Relaxed structures: P4/nmm CaHBr(001) on Amm2 KNbO3(010)

6 cells of CaHBr(001) on 4 of KNbO3(010), with [110] along [001]; the film is strained by +5.0% and −2.6% in the plane and −1.1% along its normal. The learned potential PET-MAD placed the film on the substrate, for up to three pairs of terminations. DFT then relaxed up to 6 Å on each side of the interface, with the rest of the substrate held and the rest of the film rigid, and the same atoms of each slab alone.

The interface (36 Br, 36 Ca, 36 H, 28 K, 28 Nb and 84 O atoms), relaxed in r2SCAN+rVV10:
248
Lattice="0 5.7014 0 -15.8617 0 0 0 0 56" pbc="T T F"
O -13.878 1.568 7.062
O -9.913 1.568 7.062
O -5.947 1.568 7.062
O -1.982 1.568 7.062
K -15.86 0.03 8.027
K -11.895 0.03 8.027
K -7.929 0.03 8.027
K -3.964 0.03 8.027
O -11.896 3.104 8.317
O -7.931 3.104 8.317
O -3.966 3.104 8.317
O 0 3.104 8.317
Nb -13.879 2.7 8.416
Nb -9.914 2.7 8.416
Nb -5.949 2.7 8.416
Nb -1.983 2.7 8.416
O -13.879 4.515 9.646
O -9.914 4.515 9.646
O -5.948 4.515 9.646
O -1.983 4.515 9.646
O -13.88 1.567 9.85
O -9.914 1.567 9.85
O -5.949 1.567 9.85
O -1.984 1.567 9.85
O -11.898 0.091 11.187
O -7.932 0.091 11.187
O -3.967 0.091 11.187
O -0.001 0.091 11.187
K -15.858 2.858 11.212
K -11.893 2.858 11.212
K -7.928 2.858 11.212
K -3.962 2.858 11.212
Nb -13.865 5.601 11.164
Nb -9.899 5.601 11.164
Nb -5.934 5.601 11.164
Nb -1.968 5.601 11.164
O -13.879 1.504 12.605
O -9.914 1.504 12.605
O -5.948 1.504 12.605
O -1.983 1.504 12.605
O -13.879 4.355 12.579
O -9.914 4.355 12.579
O -5.948 4.355 12.579
O -1.983 4.355 12.579
Nb -13.879 2.756 14.013
Nb -9.914 2.756 14.013
Nb -5.948 2.756 14.013
Nb -1.983 2.756 14.013
O -11.896 2.938 14.013
O -7.931 2.938 14.013
O -3.965 2.938 14.013
O 0 2.938 14.013
K -11.896 5.684 14.013
K -7.931 5.684 14.013
K -3.965 5.684 14.013
K 0 5.684 14.013
O -13.879 1.504 15.421
O -9.914 1.504 15.421
O -5.948 1.504 15.421
O -1.983 1.504 15.421
O -13.879 4.355 15.446
O -9.914 4.355 15.446
O -5.948 4.355 15.446
O -1.983 4.355 15.446
O -11.896 0.087 16.854
O -7.931 0.087 16.854
O -3.965 0.087 16.854
O 0 0.087 16.854
K -11.896 2.833 16.854
K -7.931 2.833 16.854
K -3.965 2.833 16.854
K 0 2.833 16.854
Nb -13.879 5.606 16.854
Nb -9.914 5.606 16.854
Nb -5.948 5.606 16.854
Nb -1.983 5.606 16.854
O -13.879 1.504 18.288
O -9.914 1.504 18.288
O -5.948 1.504 18.288
O -1.983 1.504 18.288
O -13.879 4.355 18.262
O -9.914 4.355 18.262
O -5.948 4.355 18.262
O -1.983 4.355 18.262
Nb -13.879 2.756 19.696
Nb -9.914 2.756 19.696
Nb -5.948 2.756 19.696
Nb -1.983 2.756 19.696
O -11.896 2.938 19.696
O -7.931 2.938 19.696
O -3.965 2.938 19.696
O 0 2.938 19.696
K -11.896 5.684 19.696
K -7.931 5.684 19.696
K -3.965 5.684 19.696
K 0 5.684 19.696
O -13.874 1.496 21.118
O -9.912 1.486 21.087
O -5.945 1.491 21.084
O -1.979 1.485 21.089
O -13.876 4.358 21.115
O -9.898 4.314 21.155
O -5.944 4.32 21.189
O -1.989 4.316 21.156
Nb -13.935 0.035 22.501
O -11.87 0.078 22.517
O -7.922 0.071 22.537
O -3.961 0.07 22.536
O -0.004 0.081 22.514
K -11.901 2.845 22.488
K -7.929 2.828 22.53
K -3.991 2.83 22.532
K -0.017 2.858 22.489
Nb -9.951 5.573 22.55
Nb -2.049 5.578 22.549
Nb -6.001 5.585 22.585
O -13.871 4.296 23.848
O -9.837 1.488 23.903
O -2.04 1.496 23.897
O -5.943 1.585 23.884
O -13.873 1.337 24.01
O -9.922 4.416 24.04
O -1.965 4.424 24.038
O -5.945 4.475 24.086
O -15.832 2.934 25.18
O -11.916 2.93 25.18
Nb -13.877 3.041 25.241
Nb -9.948 2.641 25.321
Nb -1.946 2.646 25.32
K -15.785 0.007 25.381
K -11.979 0.005 25.38
Nb -5.95 2.63 25.402
O -7.967 2.972 25.517
O -3.919 2.972 25.514
K -7.991 5.645 25.636
K -3.915 5.647 25.633
O -5.945 1.348 26.599
O -10.293 1.509 26.668
O -1.597 1.513 26.665
O -13.873 4.122 26.708
Br -13.877 1.327 27.811
Br -10.802 4.273 27.989
Br -1.085 4.273 27.991
Br -5.943 4.189 28.121
Br -8.314 1.343 28.595
Br -3.572 1.343 28.594
Ca -13.874 4.206 29.008
Ca -11.081 1.399 29.13
Ca -0.806 1.399 29.134
Ca -8.466 4.217 29.719
Ca -3.421 4.217 29.72
Ca -5.943 1.366 29.891
H -15.208 2.802 30.44
H -12.541 2.802 30.439
H -15.208 5.65 30.438
H -12.541 5.65 30.437
H -9.941 2.8 30.724
H -1.946 2.799 30.724
H -9.94 5.641 30.735
H -1.947 5.642 30.736
H -7.223 2.854 30.954
H -4.664 2.854 30.954
H -7.214 5.568 30.956
H -4.673 5.568 30.956
Ca -13.874 1.37 31.744
Ca -11.291 4.227 31.89
Ca -0.596 4.227 31.891
Ca -8.649 1.363 32.026
Ca -3.238 1.363 32.028
Ca -5.944 4.214 32.279
Br -11.231 1.367 33.29
Br -5.944 1.367 33.29
Br -0.656 1.367 33.29
Br -13.874 4.217 33.29
Br -8.587 4.217 33.29
Br -3.3 4.217 33.29
Br -13.873 1.368 35.919
Br -8.586 1.368 35.919
Br -3.299 1.368 35.919
Br -11.229 4.218 35.919
Br -5.942 4.218 35.919
Br -0.655 4.218 35.919
Ca -11.23 1.367 37.226
Ca -5.943 1.367 37.226
Ca -0.655 1.367 37.226
Ca -13.873 4.218 37.226
Ca -8.586 4.218 37.226
Ca -3.299 4.218 37.226
H -15.194 2.791 38.503
H -12.554 2.793 38.503
H -9.907 2.791 38.503
H -7.267 2.793 38.503
H -4.62 2.791 38.503
H -1.98 2.793 38.503
H -15.198 5.643 38.503
H -12.551 5.642 38.503
H -9.911 5.643 38.503
H -7.263 5.642 38.503
H -4.623 5.643 38.503
H -1.976 5.642 38.503
Ca -13.874 1.367 39.78
Ca -8.587 1.367 39.78
Ca -3.3 1.367 39.78
Ca -11.23 4.218 39.78
Ca -5.943 4.218 39.78
Ca -0.656 4.218 39.78
Br -11.231 1.367 41.086
Br -5.944 1.367 41.086
Br -0.656 1.367 41.086
Br -13.874 4.217 41.086
Br -8.587 4.217 41.086
Br -3.3 4.217 41.086
Br -13.873 1.368 43.715
Br -8.586 1.368 43.715
Br -3.299 1.368 43.715
Br -11.229 4.218 43.715
Br -5.942 4.218 43.715
Br -0.655 4.218 43.715
Ca -11.233 1.37 45.009
Ca -5.946 1.37 45.009
Ca -0.658 1.37 45.009
Ca -13.877 4.221 45.009
Ca -8.589 4.221 45.009
Ca -3.302 4.221 45.009
H -15.201 2.796 46.286
H -12.552 2.794 46.285
H -9.913 2.796 46.286
H -7.265 2.794 46.285
H -4.626 2.796 46.286
H -1.977 2.794 46.285
H -15.195 5.645 46.285
H -12.557 5.647 46.286
H -9.908 5.645 46.285
H -7.27 5.647 46.286
H -4.621 5.645 46.285
H -1.983 5.647 46.286
Ca -13.875 1.372 47.556
Ca -8.588 1.372 47.556
Ca -3.301 1.372 47.556
Ca -11.232 4.223 47.556
Ca -5.944 4.223 47.556
Ca -0.657 4.223 47.556
Br -11.232 1.373 48.907
Br -5.945 1.373 48.907
Br -0.657 1.373 48.907
Br -13.875 4.224 48.907
Br -8.588 4.224 48.907
Br -3.301 4.224 48.907

The strained slab of P4/nmm CaHBr(001) alone (36 Br, 36 Ca and 36 H atoms), relaxed in r2SCAN+rVV10:
108
Lattice="0 5.7014 0 -15.8617 0 0 0 0 34.56" pbc="T T F"
Br -13.874 1.372 6.874
Br -8.587 1.372 6.874
Br -3.3 1.372 6.874
Br -11.23 4.223 6.874
Br -5.943 4.223 6.874
Br -0.656 4.223 6.874
Ca -11.23 1.373 8.222
Ca -5.943 1.373 8.222
Ca -0.656 1.373 8.222
Ca -13.874 4.224 8.222
Ca -8.587 4.224 8.222
Ca -3.3 4.224 8.222
H -15.196 2.796 9.495
H -12.553 2.796 9.495
H -9.909 2.796 9.495
H -7.266 2.796 9.495
H -4.622 2.796 9.495
H -1.978 2.796 9.495
H -15.197 5.647 9.495
H -12.552 5.646 9.495
H -9.909 5.647 9.495
H -7.265 5.646 9.495
H -4.622 5.647 9.495
H -1.978 5.646 9.495
Ca -13.873 1.371 10.773
Ca -8.586 1.371 10.773
Ca -3.299 1.371 10.773
Ca -11.229 4.221 10.773
Ca -5.942 4.221 10.773
Ca -0.655 4.221 10.773
Br -11.229 1.367 12.069
Br -5.941 1.367 12.069
Br -0.654 1.367 12.069
Br -13.872 4.218 12.069
Br -8.585 4.218 12.069
Br -3.298 4.218 12.069
Br -13.871 1.369 14.698
Br -8.584 1.369 14.698
Br -3.296 1.369 14.698
Br -11.227 4.219 14.698
Br -5.94 4.219 14.698
Br -0.653 4.219 14.698
Ca -11.228 1.368 16.005
Ca -5.941 1.368 16.005
Ca -0.653 1.368 16.005
Ca -13.871 4.219 16.005
Ca -8.584 4.219 16.005
Ca -3.297 4.219 16.005
H -15.192 2.792 17.282
H -12.552 2.793 17.282
H -9.905 2.792 17.282
H -7.265 2.793 17.282
H -4.618 2.792 17.282
H -1.978 2.793 17.282
H -15.196 5.644 17.282
H -12.549 5.643 17.282
H -9.909 5.644 17.282
H -7.261 5.643 17.282
H -4.622 5.644 17.282
H -1.974 5.643 17.282
Ca -13.872 1.368 18.559
Ca -8.585 1.368 18.559
Ca -3.298 1.368 18.559
Ca -11.228 4.219 18.559
Ca -5.941 4.219 18.559
Ca -0.654 4.219 18.559
Br -11.229 1.367 19.865
Br -5.941 1.367 19.865
Br -0.654 1.367 19.865
Br -13.872 4.218 19.865
Br -8.585 4.218 19.865
Br -3.298 4.218 19.865
Br -13.871 1.369 22.494
Br -8.584 1.369 22.494
Br -3.296 1.369 22.494
Br -11.227 4.219 22.494
Br -5.94 4.219 22.494
Br -0.653 4.219 22.494
Ca -11.231 1.371 23.788
Ca -5.944 1.371 23.788
Ca -0.656 1.371 23.788
Ca -13.874 4.221 23.788
Ca -8.587 4.221 23.788
Ca -3.3 4.221 23.788
H -15.199 2.797 25.065
H -12.55 2.795 25.064
H -9.911 2.797 25.065
H -7.263 2.795 25.064
H -4.624 2.797 25.065
H -1.975 2.795 25.064
H -15.193 5.646 25.064
H -12.555 5.647 25.065
H -9.906 5.646 25.064
H -7.268 5.647 25.065
H -4.619 5.646 25.064
H -1.981 5.647 25.065
Ca -13.873 1.373 26.335
Ca -8.586 1.373 26.335
Ca -3.299 1.373 26.335
Ca -11.23 4.223 26.335
Ca -5.942 4.223 26.335
Ca -0.655 4.223 26.335
Br -11.23 1.374 27.685
Br -5.943 1.374 27.685
Br -0.655 1.374 27.685
Br -13.873 4.225 27.685
Br -8.586 4.225 27.685
Br -3.299 4.225 27.685
